Relaxed crystal structures

Ge32SbSe31 (Pm-3m), relaxed in r2SCAN:
{"group": "Pm-3m", "cell": {"a": 11.239}, "sites": [["Ge", "6e", 0.2502, 0, 0], ["Ge", "6f", 0.2496, 0.5, 0.5], ["Ge", "8g", 0.2497, 0.2497, 0.2497], ["Ge", "12h", 0.2493, 0.5, 0], ["Sb", "1a", 0, 0, 0], ["Se", "1b", 0.5, 0.5, 0.5], ["Se", "3c", 0, 0.5, 0.5], ["Se", "3d", 0.5, 0, 0], ["Se", "12i", 0, 0.25, 0.25], ["Se", "12j", 0.5, 0.2501, 0.2501]]}

Ge32PoSe31 (Pm-3m), relaxed in r2SCAN:
{"group": "Pm-3m", "cell": {"a": 11.279}, "sites": [["Ge", "6e", 0.26, 0, 0], ["Ge", "6f", 0.2508, 0.5, 0.5], ["Ge", "8g", 0.25, 0.25, 0.25], ["Ge", "12h", 0.2517, 0.5, 0], ["Po", "1a", 0, 0, 0], ["Se", "1b", 0.5, 0.5, 0.5], ["Se", "3c", 0, 0.5, 0.5], ["Se", "3d", 0.5, 0, 0], ["Se", "12i", 0, 0.2509, 0.2509], ["Se", "12j", 0.5, 0.2503, 0.2503]]}

Ge32NSe31 (Pm-3m), relaxed in r2SCAN:
{"group": "Pm-3m", "cell": {"a": 11.173}, "sites": [["Ge", "6e", 0.2141, 0, 0], ["Ge", "6f", 0.2474, 0.5, 0.5], ["Ge", "8g", 0.2494, 0.2494, 0.2494], ["Ge", "12h", 0.2441, 0.5, 0], ["N", "1a", 0, 0, 0], ["Se", "1b", 0.5, 0.5, 0.5], ["Se", "3c", 0, 0.5, 0.5], ["Se", "3d", 0.5, 0, 0], ["Se", "12i", 0, 0.2491, 0.2491], ["Se", "12j", 0.5, 0.2498, 0.2498]]}

Ge32OSe31 (Pm-3m), relaxed in r2SCAN:
{"group": "Pm-3m", "cell": {"a": 11.189}, "sites": [["Ge", "6e", 0.227, 0, 0], ["Ge", "6f", 0.2487, 0.5, 0.5], ["Ge", "8g", 0.2502, 0.2502, 0.2502], ["Ge", "12h", 0.2472, 0.5, 0], ["O", "1a", 0, 0, 0], ["Se", "1b", 0.5, 0.5, 0.5], ["Se", "3c", 0, 0.5, 0.5], ["Se", "3d", 0.5, 0, 0], ["Se", "12i", 0, 0.2493, 0.2493], ["Se", "12j", 0.5, 0.2498, 0.2498]]}

Ge32TeSe31 (Pm-3m), relaxed in r2SCAN:
{"group": "Pm-3m", "cell": {"a": 11.264}, "sites": [["Ge", "6e", 0.2565, 0, 0], ["Ge", "6f", 0.2504, 0.5, 0.5], ["Ge", "8g", 0.25, 0.25, 0.25], ["Ge", "12h", 0.2509, 0.5, 0], ["Te", "1a", 0, 0, 0], ["Se", "1b", 0.5, 0.5, 0.5], ["Se", "3c", 0, 0.5, 0.5], ["Se", "3d", 0.5, 0, 0], ["Se", "12i", 0, 0.2505, 0.2505], ["Se", "12j", 0.5, 0.2502, 0.2502]]}

GeSe (Fm-3m), relaxed in r2SCANh:
{"group": "Fm-3m", "cell": {"a": 5.619}, "sites": [["Ge", "4a", 0, 0, 0], ["Se", "4b", 0.5, 0.5, 0.5]]}

Ge32PSe31 (Pm-3m), relaxed in r2SCAN:
{"group": "Pm-3m", "cell": {"a": 11.201}, "sites": [["Ge", "6e", 0.2351, 0, 0], ["Ge", "6f", 0.2484, 0.5, 0.5], ["Ge", "8g", 0.2495, 0.2495, 0.2495], ["Ge", "12h", 0.2464, 0.5, 0], ["P", "1a", 0, 0, 0], ["Se", "1b", 0.5, 0.5, 0.5], ["Se", "3c", 0, 0.5, 0.5], ["Se", "3d", 0.5, 0, 0], ["Se", "12i", 0, 0.2493, 0.2493], ["Se", "12j", 0.5, 0.2499, 0.2499]]}

Ge32Se31S (Pm-3m), relaxed in r2SCAN:
{"group": "Pm-3m", "cell": {"a": 11.227}, "sites": [["Ge", "6e", 0.2503, 0, 0], ["Ge", "6f", 0.2545, 0.5, 0.5], ["Ge", "8g", 0.2499, 0.2499, 0.2499], ["Ge", "12h", 0.2507, 0.5, 0], ["Se", "1a", 0, 0, 0], ["Se", "3c", 0, 0.5, 0.5], ["Se", "3d", 0.5, 0, 0], ["Se", "12i", 0, 0.2501, 0.2501], ["Se", "12j", 0.5, 0.2504, 0.2504], ["S", "1b", 0.5, 0.5, 0.5]]}

Ge32AsSe31 (Pm-3m), relaxed in r2SCAN:
{"group": "Pm-3m", "cell": {"a": 11.213}, "sites": [["Ge", "6e", 0.2407, 0, 0], ["Ge", "6f", 0.2489, 0.5, 0.5], ["Ge", "8g", 0.2495, 0.2495, 0.2495], ["Ge", "12h", 0.2475, 0.5, 0], ["As", "1a", 0, 0, 0], ["Se", "1b", 0.5, 0.5, 0.5], ["Se", "3c", 0, 0.5, 0.5], ["Se", "3d", 0.5, 0, 0], ["Se", "12i", 0, 0.2498, 0.2498], ["Se", "12j", 0.5, 0.25, 0.25]]}
